Relaxed structures from a DFT study of the reaction O-H* + SiMe3(NMe2) → O-SiMe3* + HNMe2 (first ligand exchange) on β-Si3N4(0001) with 6.0 OH and 6.0 NH per nm²

They can include metastable forms and reference structures, such as a clean host or a free molecule. Learned potentials proposed many of the starting structures, and made any amorphous part.

A slab (C5H51N61O9Si46), relaxed in r2SCAN+rVV10 with the first 60 atoms held:
172
Lattice="13.1581 0 0 -6.5791 11.3953 0 0 0 27.5" pbc="T T F"
H 10.907 0.976 6
H 6.859 1.361 6
H 1.971 1.461 6
H 4.328 4.775 6
H 0.28 5.159 6
H 8.55 5.26 6
H -2.251 8.573 6
H 6.859 8.958 6
H 1.971 9.058 6
H 4.546 1.866 6.36
H -0.657 2.727 6.36
H 9.269 3.005 6.359
H -2.033 5.664 6.36
H 5.922 6.525 6.36
H 2.689 6.803 6.359
H 4.546 9.463 6.36
H -0.657 10.323 6.36
H -3.89 10.602 6.359
N 8.772 0 7.197
Si 10.487 0.212 7.197
Si 7.731 1.379 7.197
Si 1.52 2.207 7.197
N -0.203 2.392 7.197
N 4.609 2.426 7.197
N 8.752 2.779 7.197
N 2.193 3.798 7.197
Si 3.908 4.011 7.197
Si 1.152 5.177 7.197
Si 8.099 6.006 7.197
N -1.97 6.225 7.197
N 6.376 6.191 7.197
N 2.173 6.577 7.197
N -4.386 7.597 7.197
Si -2.672 7.809 7.197
Si 7.731 8.975 7.197
Si 1.52 9.804 7.197
N -0.203 9.989 7.197
N 4.609 10.023 7.197
N -4.406 10.375 7.197
N 4.386 0 8.649
N 10.985 1.02 8.649
N 1.97 1.372 8.649
N 6.783 1.406 8.649
Si 5.059 1.591 8.649
Si -1.152 2.42 8.649
Si 9.251 3.586 8.649
N -2.193 3.799 8.649
N 4.406 4.818 8.649
N 0.203 5.205 8.649
N 8.549 5.171 8.649
Si -1.52 5.389 8.649
Si 5.427 6.218 8.649
Si 2.672 7.384 8.649
N 4.386 7.597 8.649
N -2.173 8.617 8.649
N 1.97 8.969 8.649
N 6.782 9.003 8.649
Si 5.059 9.188 8.649
Si -1.152 10.017 8.649
Si -3.908 11.183 8.649
N 8.772 0 10.122
Si 10.494 0.198 10.098
Si 7.74 1.391 10.097
Si 1.51 2.212 10.1
N -0.218 2.396 10.1
N 4.617 2.414 10.097
N 8.769 2.788 10.099
N 2.194 3.804 10.117
Si 3.913 3.999 10.095
Si 1.16 5.191 10.096
Si 8.085 6.006 10.098
N -1.966 6.207 10.098
N 6.359 6.191 10.098
N 2.182 6.593 10.1
N -4.383 7.593 10.117
Si -2.664 7.797 10.102
Si 7.739 8.981 10.096
Si 1.5 9.807 10.098
N -0.224 9.995 10.103
N 4.614 10.005 10.099
N -4.397 10.386 10.1
N 4.415 4.798 11.545
N 0.217 5.229 11.548
N 8.518 5.167 11.549
N 6.791 8.974 11.537
N 11.001 0.992 11.551
N 1.962 1.394 11.551
N 6.802 1.433 11.551
Si 5.078 1.589 11.559
Si -1.157 2.402 11.566
Si 9.249 3.601 11.561
Si -1.505 5.387 11.561
Si 5.414 6.208 11.559
Si 2.659 7.407 11.562
N -2.165 8.593 11.556
N 1.938 8.976 11.552
Si 5.081 9.177 11.558
Si -1.175 10.007 11.568
Si -3.924 11.202 11.567
N 4.382 0.009 11.656
N -2.188 3.795 11.664
N 4.379 7.594 11.663
N -4.452 10.325 12.921
Si 10.476 0.216 13.016
Si 7.736 1.358 13.014
Si 1.551 2.206 13.028
N -0.159 2.418 12.98
N 4.573 2.451 12.97
N 8.768 2.729 12.969
Si 3.886 4.027 13.004
Si 1.148 5.164 13.01
Si 8.112 6.008 13.017
N -2.021 6.242 12.963
N 6.404 6.211 12.975
N 2.17 6.541 12.972
Si -2.697 7.83 13.03
Si 7.729 8.952 13.009
Si 1.531 9.818 13.018
N -0.171 10.024 12.97
N 4.572 10.035 12.965
N 2.19 3.81 13.148
N 8.764 7.586 13.146
N 8.777 0 13.154
H 4.063 1.82 13.59
H 9.544 2.63 13.623
H -0.46 3.156 13.617
H -2.493 5.621 13.62
H 2.947 6.442 13.625
H 6.117 6.95 13.618
H 4.113 9.412 13.628
H -0.489 10.719 13.645
H -4.161 10.742 13.799
H 11.868 1.408 14.184
H 6.006 1.953 14.202
H 8.448 4.215 14.219
H 5.262 5.236 14.192
H -0.579 5.757 14.212
H 1.86 8.033 14.231
H 6.044 9.578 14.245
O 10.958 1.083 14.315
O 2.119 1.333 14.264
O 6.753 1.338 14.318
O 4.353 4.901 14.308
O 0.161 5.132 14.316
O 8.625 5.165 14.319
O 6.755 8.922 14.323
H -1.305 8.97 14.273
O 2.046 8.982 14.325
O -2.206 8.626 14.36
H 4.316 0.102 15.229
H 2.24 1.702 15.232
H 5.056 3.234 15.96
C -2.255 11.297 16.303
H 1.132 3.705 16.381
H 2.857 4.05 16.472
H -2.955 10.479 16.483
H 0.317 1.456 16.64
H -1.256 10.934 16.557
N 2.344 2.023 16.747
C 5.185 2.781 16.945
C 2.057 3.454 16.908
H 6.194 2.365 16.991
H 1.425 0.15 17.069
C 1.214 1.211 17.216
Si 3.942 1.44 17.283
H 5.118 3.588 17.679
H 1.934 3.734 17.962
H 0.997 1.383 18.277
C 3.896 1.046 19.109
H 3.221 0.218 19.333
H 4.892 0.759 19.455
H 3.58 1.909 19.7

A slab (C5H51N61O9Si46), relaxed in r2SCAN+rVV10 with the first 60 atoms held:
172
Lattice="13.1581 0 0 -6.5791 11.3953 0 0 0 27.5" pbc="T T F"
H 10.907 0.976 6
H 6.859 1.361 6
H 1.971 1.461 6
H 4.328 4.775 6
H 0.28 5.159 6
H 8.55 5.26 6
H -2.251 8.573 6
H 6.859 8.958 6
H 1.971 9.058 6
H 4.546 1.866 6.36
H -0.657 2.727 6.36
H 9.269 3.005 6.359
H -2.033 5.664 6.36
H 5.922 6.525 6.36
H 2.689 6.803 6.359
H 4.546 9.463 6.36
H -0.657 10.323 6.36
H -3.89 10.602 6.359
N 8.772 0 7.197
Si 10.487 0.212 7.197
Si 7.731 1.379 7.197
Si 1.52 2.207 7.197
N -0.203 2.392 7.197
N 4.609 2.426 7.197
N 8.752 2.779 7.197
N 2.193 3.798 7.197
Si 3.908 4.011 7.197
Si 1.152 5.177 7.197
Si 8.099 6.006 7.197
N -1.97 6.225 7.197
N 6.376 6.191 7.197
N 2.173 6.577 7.197
N -4.386 7.597 7.197
Si -2.672 7.809 7.197
Si 7.731 8.975 7.197
Si 1.52 9.804 7.197
N -0.203 9.989 7.197
N 4.609 10.023 7.197
N -4.406 10.375 7.197
N 4.386 0 8.649
N 10.985 1.02 8.649
N 1.97 1.372 8.649
N 6.783 1.406 8.649
Si 5.059 1.591 8.649
Si -1.152 2.42 8.649
Si 9.251 3.586 8.649
N -2.193 3.799 8.649
N 4.406 4.818 8.649
N 0.203 5.205 8.649
N 8.549 5.171 8.649
Si -1.52 5.389 8.649
Si 5.427 6.218 8.649
Si 2.672 7.384 8.649
N 4.386 7.597 8.649
N -2.173 8.617 8.649
N 1.97 8.969 8.649
N 6.782 9.003 8.649
Si 5.059 9.188 8.649
Si -1.152 10.017 8.649
Si -3.908 11.183 8.649
N 8.773 0 10.123
Si 10.494 0.198 10.098
Si 7.74 1.391 10.098
Si 1.511 2.212 10.1
N -0.217 2.397 10.101
N 4.617 2.414 10.097
N 8.769 2.789 10.099
N 2.193 3.804 10.117
Si 3.914 3.998 10.095
Si 1.159 5.191 10.096
Si 8.085 6.006 10.099
N -1.967 6.207 10.098
N 6.358 6.191 10.099
N 2.182 6.592 10.1
N -4.384 7.593 10.118
Si -2.665 7.797 10.102
Si 7.739 8.981 10.097
Si 1.501 9.807 10.098
N -0.223 9.995 10.102
N 4.613 10.004 10.099
N -4.398 10.386 10.099
N 4.414 4.796 11.546
N 0.216 5.23 11.547
N 6.791 8.977 11.538
N 11.002 0.992 11.55
N 1.963 1.393 11.55
N 6.801 1.432 11.551
Si 5.077 1.588 11.559
Si -1.156 2.403 11.566
Si 9.248 3.601 11.562
N 8.519 5.168 11.55
Si -1.507 5.39 11.563
Si 5.414 6.206 11.56
Si 2.66 7.406 11.562
N -2.165 8.592 11.555
N 1.939 8.976 11.552
Si 5.08 9.176 11.557
Si -1.175 10.007 11.566
Si -3.922 11.201 11.564
N 4.383 0.007 11.651
N -2.188 3.795 11.667
N 4.379 7.593 11.662
N -4.445 10.322 12.918
Si 10.474 0.215 13.013
Si 7.732 1.358 13.016
Si 1.554 2.202 13.029
N -0.159 2.417 12.984
N 4.569 2.448 12.968
N 8.765 2.729 12.97
Si 3.887 4.023 13.006
Si 1.149 5.164 13.008
Si 8.113 6.01 13.018
N -2.023 6.246 12.965
N 6.405 6.211 12.974
N 2.172 6.54 12.973
Si -2.698 7.835 13.031
Si 7.729 8.954 13.01
Si 1.53 9.817 13.018
N -0.171 10.024 12.969
N 4.568 10.033 12.965
N 2.188 3.81 13.144
N 8.776 -0.001 13.152
N 8.763 7.588 13.152
H 4.078 1.821 13.608
H 9.541 2.629 13.625
H -0.45 3.168 13.61
H -2.495 5.624 13.622
H 2.95 6.438 13.625
H 6.112 6.944 13.621
H 4.098 9.41 13.622
H -0.487 10.726 13.638
H -4.131 10.727 13.792
H 11.861 1.44 14.14
H 6.009 1.946 14.231
H 8.449 4.215 14.217
H 5.265 5.221 14.202
H -0.578 5.754 14.215
H 1.865 8.031 14.229
H 6.023 9.572 14.216
O 10.964 1.088 14.305
O 2.134 1.335 14.262
O 6.752 1.325 14.322
O 4.354 4.893 14.312
O 0.16 5.126 14.314
O 8.626 5.166 14.319
O 6.75 8.935 14.321
H -1.298 8.973 14.257
O 2.049 8.981 14.322
O -2.204 8.642 14.355
H 1.923 1.559 15.261
H 4.523 2.841 15.838
H -0.444 1.393 16.236
H 2.103 4.594 16.171
H 0.094 3.077 16.398
H -5.462 10.997 16.372
H 4.587 1.224 16.564
N 1.578 1.622 16.764
C 0.183 2.074 16.818
C 4.435 2.284 16.774
C 1.672 0.196 17.104
H -3.866 11.265 17.079
C 2.304 4.429 17.232
H 5.256 2.609 17.419
H 3.129 5.09 17.511
Si 2.786 2.664 17.556
H -0.213 2.086 17.842
H 1.422 4.737 17.797
H -5.314 11.38 18.099
C 2.812 2.296 19.388
H 3.173 1.286 19.596
H 1.82 2.396 19.836
H 3.476 2.992 19.906

A slab (C5H51N61O9Si46), relaxed in r2SCAN+rVV10 with the first 60 atoms held:
172
Lattice="13.1581 0 0 -6.5791 11.3953 0 0 0 27.5" pbc="T T F"
H 10.907 0.976 6
H 6.859 1.361 6
H 1.971 1.461 6
H 4.328 4.775 6
H 0.28 5.159 6
H 8.55 5.26 6
H -2.251 8.573 6
H 6.859 8.958 6
H 1.971 9.058 6
H 4.546 1.866 6.36
H -0.657 2.727 6.36
H 9.269 3.005 6.359
H -2.033 5.664 6.36
H 5.922 6.525 6.36
H 2.689 6.803 6.359
H 4.546 9.463 6.36
H -0.657 10.323 6.36
H -3.89 10.602 6.359
N 8.772 0 7.197
Si 10.487 0.212 7.197
Si 7.731 1.379 7.197
Si 1.52 2.207 7.197
N -0.203 2.392 7.197
N 4.609 2.426 7.197
N 8.752 2.779 7.197
N 2.193 3.798 7.197
Si 3.908 4.011 7.197
Si 1.152 5.177 7.197
Si 8.099 6.006 7.197
N -1.97 6.225 7.197
N 6.376 6.191 7.197
N 2.173 6.577 7.197
N -4.386 7.597 7.197
Si -2.672 7.809 7.197
Si 7.731 8.975 7.197
Si 1.52 9.804 7.197
N -0.203 9.989 7.197
N 4.609 10.023 7.197
N -4.406 10.375 7.197
N 4.386 0 8.649
N 10.985 1.02 8.649
N 1.97 1.372 8.649
N 6.783 1.406 8.649
Si 5.059 1.591 8.649
Si -1.152 2.42 8.649
Si 9.251 3.586 8.649
N -2.193 3.799 8.649
N 4.406 4.818 8.649
N 0.203 5.205 8.649
N 8.549 5.171 8.649
Si -1.52 5.389 8.649
Si 5.427 6.218 8.649
Si 2.672 7.384 8.649
N 4.386 7.597 8.649
N -2.173 8.617 8.649
N 1.97 8.969 8.649
N 6.782 9.003 8.649
Si 5.059 9.188 8.649
Si -1.152 10.017 8.649
Si -3.908 11.183 8.649
N 8.773 0 10.123
Si 10.494 0.198 10.098
Si 7.74 1.391 10.098
Si 1.511 2.212 10.1
N -0.218 2.397 10.101
N 4.617 2.414 10.096
N 8.769 2.789 10.099
N 2.193 3.804 10.118
Si 3.913 3.999 10.095
Si 1.159 5.191 10.096
Si 8.085 6.006 10.099
N -1.967 6.207 10.098
N 6.358 6.191 10.099
N 2.183 6.592 10.1
N -4.384 7.594 10.118
Si -2.665 7.797 10.102
Si 7.738 8.982 10.097
Si 1.501 9.807 10.098
N -0.223 9.994 10.102
N 4.613 10.004 10.099
N -4.398 10.386 10.098
N 1.963 1.393 11.55
N 4.414 4.797 11.546
N 0.215 5.229 11.547
N 6.791 8.978 11.539
N 11.002 0.992 11.55
N 6.801 1.432 11.55
Si 5.077 1.588 11.559
Si -1.156 2.403 11.566
Si 9.248 3.601 11.563
N 8.519 5.168 11.55
Si -1.507 5.39 11.563
Si 5.414 6.206 11.56
Si 2.66 7.406 11.562
N -2.165 8.593 11.555
N 1.939 8.975 11.551
Si 5.08 9.176 11.558
Si -1.174 10.007 11.566
Si -3.921 11.201 11.564
N 4.384 0.007 11.651
N -2.188 3.796 11.668
N 4.379 7.593 11.663
N -4.441 10.32 12.917
Si 10.473 0.215 13.013
Si 7.731 1.358 13.016
Si 1.555 2.201 13.029
N -0.159 2.416 12.985
N 4.57 2.448 12.967
N 8.764 2.729 12.97
Si 3.886 4.023 13.007
Si 1.148 5.163 13.008
Si 8.113 6.01 13.018
N -2.022 6.247 12.966
N 6.405 6.21 12.974
N 2.17 6.542 12.974
Si -2.698 7.836 13.032
Si 7.73 8.954 13.01
Si 1.53 9.816 13.017
N -0.171 10.021 12.969
N 4.565 10.032 12.965
N 2.188 3.81 13.145
N 8.775 -0.001 13.153
N 8.763 7.588 13.153
H 4.077 1.82 13.606
H 9.539 2.629 13.625
H -0.449 3.168 13.611
H -2.494 5.625 13.623
H 2.948 6.439 13.626
H 6.111 6.941 13.623
H 4.095 9.409 13.622
H -0.487 10.723 13.638
H -4.125 10.724 13.791
H 11.859 1.442 14.139
H 6.008 1.946 14.229
H 8.449 4.215 14.218
H 5.264 5.218 14.206
H -0.579 5.752 14.214
H 1.867 8.031 14.227
H 6.022 9.574 14.212
O 10.963 1.089 14.304
O 2.139 1.334 14.259
O 6.751 1.326 14.321
O 4.353 4.892 14.313
O 0.159 5.124 14.313
O 8.626 5.166 14.319
O 6.751 8.94 14.321
H -1.298 8.973 14.256
O 2.05 8.981 14.321
O -2.205 8.644 14.355
H 1.936 1.547 15.264
H 4.513 2.802 15.839
H -0.409 1.334 16.207
H 2.086 4.562 16.175
H -5.398 10.959 16.337
H 0.092 3.021 16.429
H 4.648 1.23 16.65
N 1.602 1.586 16.762
C 0.198 2.008 16.818
C 4.448 2.292 16.803
C 1.724 0.157 17.08
H -3.809 11.246 17.051
C 2.284 4.403 17.237
H 5.252 2.688 17.428
H 3.101 5.074 17.517
Si 2.786 2.644 17.569
H -0.208 1.978 17.837
H 1.397 4.704 17.798
H -5.261 11.316 18.07
C 2.798 2.274 19.4
H 3.167 1.267 19.61
H 1.8 2.364 19.837
H 3.449 2.976 19.927

A slab (C5H51N61O9Si46), relaxed in r2SCAN+rVV10 with the first 60 atoms held:
172
Lattice="13.1581 0 0 -6.5791 11.3953 0 0 0 27.5" pbc="T T F"
H 10.907 0.976 6
H 6.859 1.361 6
H 1.971 1.461 6
H 4.328 4.775 6
H 0.28 5.159 6
H 8.55 5.26 6
H -2.251 8.573 6
H 6.859 8.958 6
H 1.971 9.058 6
H 4.546 1.866 6.36
H -0.657 2.727 6.36
H 9.268 3.005 6.359
H -2.033 5.664 6.36
H 5.922 6.525 6.36
H 2.69 6.803 6.359
H 4.546 9.463 6.36
H -0.657 10.323 6.36
H -3.89 10.602 6.359
N 8.772 0 7.197
Si 10.487 0.212 7.197
Si 7.731 1.378 7.197
Si 1.52 2.207 7.197
N -0.203 2.392 7.197
N 4.609 2.426 7.197
N 8.752 2.779 7.197
N 2.193 3.798 7.197
Si 3.908 4.011 7.197
Si 1.152 5.177 7.197
Si 8.099 6.006 7.197
N -1.97 6.225 7.197
N 6.376 6.19 7.197
N 2.173 6.577 7.197
N -4.386 7.597 7.197
Si -2.672 7.809 7.197
Si 7.731 8.975 7.197
Si 1.52 9.804 7.197
N -0.203 9.989 7.197
N 4.609 10.023 7.197
N -4.406 10.375 7.197
N 4.386 0 8.649
N 10.985 1.02 8.649
N 1.97 1.372 8.649
N 6.782 1.406 8.649
Si 5.059 1.591 8.649
Si -1.152 2.42 8.649
Si 9.251 3.586 8.649
N -2.193 3.798 8.649
N 4.406 4.818 8.649
N 0.203 5.205 8.649
N 8.549 5.171 8.649
Si -1.52 5.39 8.649
Si 5.427 6.218 8.649
Si 2.672 7.384 8.649
N 4.386 7.597 8.649
N -2.173 8.617 8.649
N 1.97 8.969 8.649
N 6.782 9.003 8.649
Si 5.059 9.188 8.649
Si -1.152 10.017 8.649
Si -3.908 11.183 8.649
N 8.772 0 10.123
Si 10.493 0.198 10.098
Si 7.739 1.391 10.098
Si 1.51 2.212 10.101
N -0.218 2.396 10.101
N 4.614 2.412 10.097
N 8.769 2.788 10.099
N 2.193 3.804 10.119
Si 3.913 3.999 10.096
Si 1.16 5.192 10.097
Si 8.085 6.007 10.098
N -1.966 6.206 10.099
N 6.359 6.191 10.098
N 2.184 6.593 10.101
N -4.383 7.594 10.117
Si -2.664 7.797 10.102
Si 7.739 8.981 10.096
Si 1.5 9.807 10.098
N -0.224 9.995 10.102
N 4.614 10.005 10.1
N -4.399 10.387 10.101
N 6.797 1.432 11.549
N 4.417 4.796 11.547
N 0.218 5.233 11.549
N 8.522 5.168 11.547
N 6.792 8.977 11.537
N 10.998 0.994 11.55
N 1.963 1.394 11.553
Si 5.073 1.585 11.558
Si -1.156 2.401 11.566
Si 9.249 3.601 11.562
Si -1.505 5.389 11.564
Si 5.416 6.207 11.561
Si 2.663 7.409 11.562
N -2.165 8.591 11.554
N 1.939 8.976 11.551
Si 5.082 9.18 11.56
Si -1.175 10.006 11.567
Si -3.927 11.2 11.569
N 4.379 0.004 11.655
N -2.187 3.795 11.667
N 4.382 7.596 11.664
N -4.461 10.328 12.927
Si 10.469 0.219 13.014
Si 7.728 1.361 13.016
Si 1.554 2.209 13.027
N -0.158 2.416 12.98
N 4.566 2.444 12.969
N 8.762 2.731 12.969
Si 3.889 4.023 13.008
Si 1.153 5.169 13.009
Si 8.116 6.007 13.016
N -2.018 6.244 12.968
N 6.409 6.207 12.973
N 2.178 6.544 12.973
Si -2.695 7.832 13.03
Si 7.727 8.946 13.008
Si 1.53 9.818 13.018
N -0.172 10.023 12.969
N 4.57 10.041 12.965
N 2.19 3.814 13.143
N 8.768 7.585 13.143
N 8.77 0.002 13.153
H 4.06 1.818 13.599
H 9.537 2.63 13.624
H -0.459 3.162 13.607
H -2.492 5.623 13.625
H 2.957 6.441 13.624
H 6.119 6.94 13.622
H 4.118 9.418 13.633
H -0.49 10.722 13.639
H -4.114 10.705 13.802
H 11.841 1.421 14.209
H 5.991 1.957 14.183
H 8.454 4.217 14.222
H 5.274 5.215 14.203
H -0.579 5.761 14.205
H 1.871 8.031 14.224
O 10.929 1.096 14.314
O 6.737 1.345 14.315
O 2.13 1.356 14.277
O 4.363 4.887 14.315
O 0.166 5.142 14.315
O 8.634 5.168 14.318
O 6.75 8.879 14.318
H -1.299 8.971 14.26
O 2.048 8.982 14.322
H 6.05 9.549 14.284
O -2.207 8.644 14.353
H 2.021 1.722 15.246
H -6.35 11.374 15.531
H -0.659 3.231 15.832
H 3.241 3.748 16.322
H 1.526 4.135 16.448
H 4.013 1.494 16.621
C -6.528 11.335 16.608
N 2.001 2.105 16.772
H 5.585 11.061 16.764
H 11.319 2.464 16.895
C -0.83 2.881 16.851
C 2.325 3.533 16.88
H -5.91 10.53 17.009
H 2.891 0.224 17.125
C 3.128 1.284 17.23
Si 0.41 1.595 17.383
H -0.799 3.762 17.496
H 2.482 3.842 17.922
H 3.385 1.484 18.278
C 0.439 1.463 19.246
H 1.132 0.693 19.59
H -0.553 1.202 19.622
H 0.726 2.409 19.712

A slab (H36N60O9Si45), relaxed in r2SCAN+rVV10 with the first 60 atoms held:
150
Lattice="13.1581 0 0 -6.5791 11.3953 0 0 0 27.5" pbc="T T F"
H 10.907 0.976 6
H 6.859 1.361 6
H 1.971 1.461 6
H 4.328 4.775 6
H 0.28 5.159 6
H 8.55 5.26 6
H -2.251 8.573 6
H 6.859 8.958 6
H 1.971 9.058 6
H 4.546 1.866 6.36
H -0.657 2.727 6.36
H 9.268 3.005 6.359
H -2.033 5.664 6.36
H 5.922 6.525 6.36
H 2.69 6.803 6.359
H 4.546 9.463 6.36
H -0.657 10.323 6.36
H -3.89 10.602 6.359
N 8.772 0 7.197
Si 10.487 0.212 7.197
Si 7.731 1.378 7.197
Si 1.52 2.207 7.197
N -0.203 2.392 7.197
N 4.609 2.426 7.197
N 8.752 2.779 7.197
N 2.193 3.798 7.197
Si 3.908 4.011 7.197
Si 1.152 5.177 7.197
Si 8.099 6.006 7.197
N -1.97 6.225 7.197
N 6.376 6.19 7.197
N 2.173 6.577 7.197
N -4.386 7.597 7.197
Si -2.672 7.809 7.197
Si 7.731 8.975 7.197
Si 1.52 9.804 7.197
N -0.203 9.989 7.197
N 4.609 10.023 7.197
N -4.406 10.375 7.197
N 4.386 0 8.649
N 10.985 1.02 8.649
N 1.97 1.372 8.649
N 6.782 1.406 8.649
Si 5.059 1.591 8.649
Si -1.152 2.42 8.649
Si 9.251 3.586 8.649
N -2.193 3.798 8.649
N 4.406 4.818 8.649
N 0.203 5.205 8.649
N 8.549 5.171 8.649
Si -1.52 5.39 8.649
Si 5.427 6.218 8.649
Si 2.672 7.384 8.649
N 4.386 7.597 8.649
N -2.173 8.617 8.649
N 1.97 8.969 8.649
N 6.782 9.003 8.649
Si 5.059 9.188 8.649
Si -1.152 10.017 8.649
Si -3.908 11.183 8.649
N 8.772 0 10.121
Si 10.493 0.197 10.098
Si 7.741 1.391 10.097
Si 1.509 2.212 10.099
N -0.218 2.395 10.102
N 4.614 2.412 10.097
N 8.768 2.789 10.099
N 2.192 3.802 10.121
Si 3.913 3.999 10.096
Si 1.159 5.192 10.098
Si 8.084 6.007 10.098
N -1.966 6.207 10.099
N 6.358 6.192 10.099
N 2.184 6.592 10.101
N -4.384 7.595 10.116
Si -2.665 7.797 10.101
Si 7.738 8.982 10.098
Si 1.501 9.807 10.098
N -0.224 9.995 10.102
N 4.613 10.005 10.099
N -4.4 10.389 10.101
N 10.996 0.994 11.549
N 6.8 1.431 11.548
N 4.414 4.797 11.547
N 0.217 5.23 11.549
N 8.519 5.17 11.549
N 6.793 8.988 11.54
N 1.961 1.389 11.556
Si 5.079 1.586 11.556
Si -1.165 2.404 11.563
Si 9.246 3.604 11.563
Si -1.506 5.391 11.565
Si 5.415 6.207 11.563
Si 2.662 7.408 11.563
N -2.166 8.594 11.552
N 1.94 8.975 11.55
Si 5.081 9.18 11.561
Si -1.172 10.004 11.567
Si -3.92 11.195 11.568
N 4.382 0.005 11.658
N -2.191 3.798 11.665
N 4.382 7.596 11.663
N -4.45 10.33 12.93
Si 10.47 0.219 13.015
Si 7.731 1.359 13.015
Si 1.539 2.224 13.004
N -0.164 2.421 12.974
N 4.569 2.45 12.962
N 8.761 2.731 12.968
Si 3.891 4.027 13.009
Si 1.147 5.169 13.013
Si 8.114 6.011 13.017
N -2.02 6.248 12.966
N 6.406 6.209 12.974
N 2.174 6.54 12.972
Si -2.698 7.833 13.027
Si 7.726 8.952 13.012
Si 1.533 9.817 13.018
N -0.169 10.021 12.968
N 4.568 10.041 12.963
N 8.772 0.002 13.147
N 2.19 3.81 13.148
N 8.764 7.59 13.142
H 4.113 1.815 13.614
H 9.532 2.638 13.629
H -0.469 3.151 13.619
H -2.485 5.628 13.629
H 2.944 6.45 13.635
H 6.11 6.932 13.63
H 4.124 9.419 13.637
H -0.487 10.714 13.644
H -4.008 10.61 13.797
H 11.853 1.395 14.225
H 6.024 1.976 14.226
H 8.448 4.227 14.24
H 5.26 5.203 14.243
H -0.566 5.752 14.248
O 10.935 1.089 14.316
O 6.747 1.334 14.317
O 2.084 1.359 14.299
O 4.346 4.882 14.323
O 0.168 5.119 14.32
O 8.635 5.177 14.319
H 1.86 8.042 14.255
O -2.222 8.656 14.347
O 6.753 8.902 14.324
H -1.307 8.966 14.278
O 2.055 8.99 14.324
H 6.058 9.576 14.286
H 2.095 1.855 15.123

A slab (C3H44N60O9Si46), relaxed in r2SCAN+rVV10 with the first 60 atoms held:
162
Lattice="13.1581 0 0 -6.5791 11.3953 0 0 0 27.5" pbc="T T F"
H 10.907 0.976 6
H 6.859 1.361 6
H 1.971 1.461 6
H 4.328 4.775 6
H 0.28 5.159 6
H 8.55 5.26 6
H -2.251 8.573 6
H 6.859 8.958 6
H 1.971 9.058 6
H 4.546 1.866 6.36
H -0.657 2.727 6.36
H 9.269 3.005 6.359
H -2.033 5.664 6.36
H 5.922 6.525 6.36
H 2.689 6.803 6.359
H 4.546 9.463 6.36
H -0.657 10.323 6.36
H -3.89 10.602 6.359
N 8.772 0 7.197
Si 10.487 0.212 7.197
Si 7.731 1.379 7.197
Si 1.52 2.207 7.197
N -0.203 2.392 7.197
N 4.609 2.426 7.197
N 8.752 2.779 7.197
N 2.193 3.798 7.197
Si 3.908 4.011 7.197
Si 1.152 5.177 7.197
Si 8.099 6.006 7.197
N -1.97 6.225 7.197
N 6.376 6.191 7.197
N 2.173 6.577 7.197
N -4.386 7.597 7.197
Si -2.672 7.809 7.197
Si 7.731 8.975 7.197
Si 1.52 9.804 7.197
N -0.203 9.989 7.197
N 4.609 10.023 7.197
N -4.406 10.375 7.197
N 4.386 0 8.649
N 10.985 1.02 8.649
N 1.97 1.372 8.649
N 6.783 1.406 8.649
Si 5.059 1.591 8.649
Si -1.152 2.42 8.649
Si 9.251 3.586 8.649
N -2.193 3.799 8.649
N 4.406 4.818 8.649
N 0.203 5.205 8.649
N 8.549 5.171 8.649
Si -1.52 5.389 8.649
Si 5.427 6.218 8.649
Si 2.672 7.384 8.649
N 4.386 7.597 8.649
N -2.173 8.617 8.649
N 1.97 8.969 8.649
N 6.782 9.003 8.649
Si 5.059 9.188 8.649
Si -1.152 10.017 8.649
Si -3.908 11.183 8.649
N 8.772 0 10.122
Si 10.493 0.198 10.098
Si 7.74 1.39 10.098
Si 1.509 2.211 10.101
N -0.218 2.396 10.102
N 4.615 2.411 10.097
N 8.769 2.789 10.099
N 2.193 3.802 10.118
Si 3.913 3.998 10.095
Si 1.159 5.191 10.097
Si 8.085 6.006 10.099
N -1.966 6.206 10.099
N 6.359 6.192 10.098
N 2.183 6.592 10.1
N -4.384 7.594 10.118
Si -2.664 7.796 10.101
Si 7.74 8.983 10.096
Si 1.501 9.807 10.098
N -0.224 9.996 10.102
N 4.612 10.005 10.098
N -4.399 10.389 10.099
N 6.8 1.429 11.549
N 4.414 4.796 11.544
N 0.217 5.229 11.548
N 8.521 5.168 11.549
N 6.791 8.988 11.536
N 11 0.993 11.551
N 1.96 1.39 11.555
Si 5.077 1.587 11.559
Si -1.158 2.402 11.567
Si 9.249 3.601 11.563
Si -1.505 5.389 11.565
Si 5.415 6.205 11.56
Si 2.662 7.405 11.562
N -2.164 8.591 11.553
N 1.939 8.974 11.551
Si 5.078 9.178 11.558
Si -1.173 10.005 11.567
Si -3.923 11.198 11.567
N 4.381 0.005 11.662
N -2.188 3.796 11.668
N 4.381 7.594 11.661
N -4.445 10.314 12.922
Si 10.472 0.217 13.016
Si 7.732 1.358 13.015
Si 1.547 2.209 13.023
N -0.16 2.413 12.983
N 4.573 2.454 12.965
N 8.764 2.728 12.968
Si 3.887 4.028 13.007
Si 1.15 5.164 13.011
Si 8.113 6.006 13.018
N -2.02 6.247 12.967
N 6.407 6.208 12.972
N 2.176 6.537 12.971
Si -2.7 7.832 13.026
Si 7.723 8.944 13.007
Si 1.532 9.815 13.018
N -0.17 10.023 12.969
N 4.566 10.035 12.964
N 2.19 3.807 13.141
N 8.764 7.585 13.149
N 8.773 -0.001 13.151
H 4.115 1.825 13.622
H 9.535 2.635 13.629
H -0.46 3.147 13.627
H -2.487 5.626 13.628
H 2.949 6.441 13.629
H 6.112 6.934 13.625
H 4.099 9.412 13.623
H -0.484 10.724 13.638
H -3.958 10.555 13.776
H 11.858 1.418 14.186
H 6.023 1.981 14.22
H 8.448 4.219 14.236
H 5.26 5.218 14.224
H -0.569 5.758 14.229
H 1.866 8.033 14.239
H 6.013 9.551 14.218
O 10.95 1.086 14.313
O 6.745 1.336 14.317
O 2.093 1.361 14.289
O 4.345 4.9 14.312
O 0.166 5.127 14.316
O 8.632 5.169 14.32
O -2.22 8.662 14.343
O 6.733 8.903 14.308
H -1.305 8.973 14.261
O 2.053 8.982 14.321
Si 2.1 1.353 15.96
H 3.748 3.21 16.141
H -5.37 10.434 16.132
H -3.607 10.426 16.115
H 4.554 1.632 16.187
H 0.55 3.278 16.159
H -0.33 1.743 16.296
C 3.669 2.187 16.514
C -4.484 10.967 16.484
C 0.594 2.262 16.563
H 3.71 2.228 17.605
H -4.466 10.895 17.574
H 0.61 2.345 17.653
